Relaxed structures from a DFT study of N on O's site in amorphous InGaZnO4

They can include metastable forms and reference structures, such as a clean host or a free molecule. Learned potentials proposed many of the starting structures, and made any amorphous part.

A periodic cell (Ga24In24NO95Zn24, charge -1), relaxed in HSE06:
168
Lattice="12.8387 0 0 0 12.8387 0 0 0 12.8387" pbc="T T T"
O 2.409 6.118 0.121
O 12.625 9.364 0.148
In 12.686 12.62 0.166
O 6.695 3.674 0.406
In 6.57 12.223 0.404
O 9.829 6.59 0.467
O 9.921 9.735 0.545
Zn 3.077 10.537 0.492
Zn 11.401 2.825 0.584
In 0.879 7.676 0.611
O 7.095 10.047 0.583
In 8.495 8.233 0.686
In 1.646 2.394 0.822
Ga 5.225 2.723 0.891
Zn 9.418 11.593 0.857
N 4.961 6.271 1.009
O 2.769 8.567 1.053
O 5.445 0.955 1.177
O 1.506 11.668 1.32
O 4.766 11.17 1.432
Zn 8.4 3.601 1.476
O 11.236 11.944 1.548
O 12.63 1.566 1.562
Ga 3.431 5.265 1.599
Zn 11.608 9.994 1.715
O 8.017 12.357 1.945
Zn 10.901 6.01 1.984
O 1.967 4.046 2.081
O 10.529 4.032 2.068
O 12.772 6.691 2.261
Zn 4.225 12.778 2.309
O 2.639 1.221 2.385
O 4.617 3.62 2.463
In 6.172 9.901 2.49
Zn 6.047 6.736 2.615
O 7.603 8.216 2.585
O 7.63 5.213 2.799
O 7.577 2.38 2.879
Ga 3.059 8.162 2.897
Ga 1.693 12.475 2.946
Zn 11.697 0.428 2.955
O 2.805 6.323 3.083
Ga 8.306 0.761 3.247
O 4.827 8.473 3.235
O 11.295 9.342 3.517
O 10.14 1.402 3.617
In 3.014 2.828 3.637
In 0.81 5.232 3.563
O 10.078 6.704 3.589
O 1.651 9.082 3.564
Ga 10.651 3.203 3.695
In 6.31 3.841 3.678
Zn 9.271 8.431 3.705
Zn 12.785 8.121 3.801
O 3.178 11.933 3.979
O 0.341 12.793 4.077
Ga 8.769 5.643 4.191
O 12.356 3.627 4.265
O 5.376 5.729 4.32
O 6.083 10.607 4.416
O 9.37 3.968 4.808
O 2.328 4.36 4.811
O 8.203 12.688 4.825
O 4.31 1.933 4.948
Ga 3.578 5.769 4.941
Zn 2.231 10.292 4.925
O 0.076 6.621 5.004
Zn 5.066 9.006 5.186
O 8.972 9.484 5.227
Zn 4.142 0.026 5.447
O 3.381 7.483 5.503
In 10.918 10.093 5.489
Zn 9.77 0.693 5.727
O 6.676 3.73 5.728
Ga 7.069 11.486 5.668
O 10.966 12.099 5.729
O 8.172 6.289 5.804
O 0.593 10.421 5.996
In 0.083 12.432 6.192
In 12.573 3.192 6.278
Ga 8.402 3.34 6.266
O 3.672 10.027 6.264
In 6.14 6.083 6.388
O 5.861 12.792 6.414
O 10.751 2.334 6.535
O 6.133 8.147 6.533
In 4.798 3.022 6.626
O 0.723 1.475 6.708
O 4.226 5.016 6.656
Zn 8.005 8.74 6.712
Ga 12.771 6.449 6.774
O 8.425 1.589 6.994
O 2.821 12.669 6.997
O 0.708 4.748 7.154
O 11.394 9.041 7.18
O 7.367 10.592 7.272
Zn 9.319 6.074 7.388
In 3.016 8.161 7.369
Ga 6.844 0.872 7.671
O 11.236 5.913 7.691
O 0.918 7.722 7.679
Ga 3.267 11.079 7.736
Ga 0.191 9.786 7.831
Ga 2.077 1.238 7.91
O 3.119 2.704 7.854
O 8.722 4.223 7.859
O 6.03 2.453 8.161
O 12.505 11.59 8.22
In 2.421 4.585 8.295
O 8.847 7.744 8.299
Zn 5.954 9.772 8.338
In 9.999 2.304 8.478
O 2.052 9.889 8.46
O 6.203 5.889 8.552
O 3.026 6.444 8.741
O 4.548 8.5 8.877
Zn 10.487 8.799 8.899
O 4.506 11.126 9.054
O 11.91 3.163 9.159
Ga 11.758 5.004 9.214
O 7.091 0.063 9.271
In 6.983 3.965 9.308
Ga 4.748 6.711 9.358
O 10.283 0.498 9.501
O 1.368 0.782 9.533
Ga 0.912 7.614 9.608
Ga 11.372 11.861 9.603
O 0.534 5.785 9.703
O 12.478 8.998 9.661
O 10.005 10.57 9.833
Zn 5.319 12.598 10.035
O 8.678 2.714 10.086
O 7.128 9.44 10.06
In 8.103 11.352 10.135
In 8.049 7.441 10.2
O 2.26 3.679 10.317
Zn 3.456 9.599 10.284
O 3.978 1.015 10.623
O 10.596 5.263 10.604
In 0.189 2.165 10.674
O 5.375 3.824 10.664
O 7.725 5.396 10.821
Ga 2.438 0.037 10.908
Ga 3.865 2.872 10.922
O 10.032 8.058 10.884
O 1.94 8.306 10.958
O 4.624 6.512 11.133
Zn 0.751 9.966 11.23
O 12.165 11.418 11.272
In 9.512 1.273 11.397
Zn 9.166 4.201 11.361
O 2.464 11.118 11.391
O 6.127 11.455 11.401
In 1.257 5.132 11.584
Zn 10.901 9.75 11.651
Ga 10.846 6.667 11.774
Ga 6.241 9.511 11.79
O 11.536 1.291 11.872
O 4.46 9.157 11.99
O 8.607 12.387 12.019
O 1.434 0.962 12.131
O 7.104 7.734 12.073
In 6.049 5.373 12.182
O 12.597 6.534 12.16
O 0.258 3.504 12.357
Ga 3.938 7.451 12.644
O 9.492 2.92 12.772
O 3.621 3.022 12.787
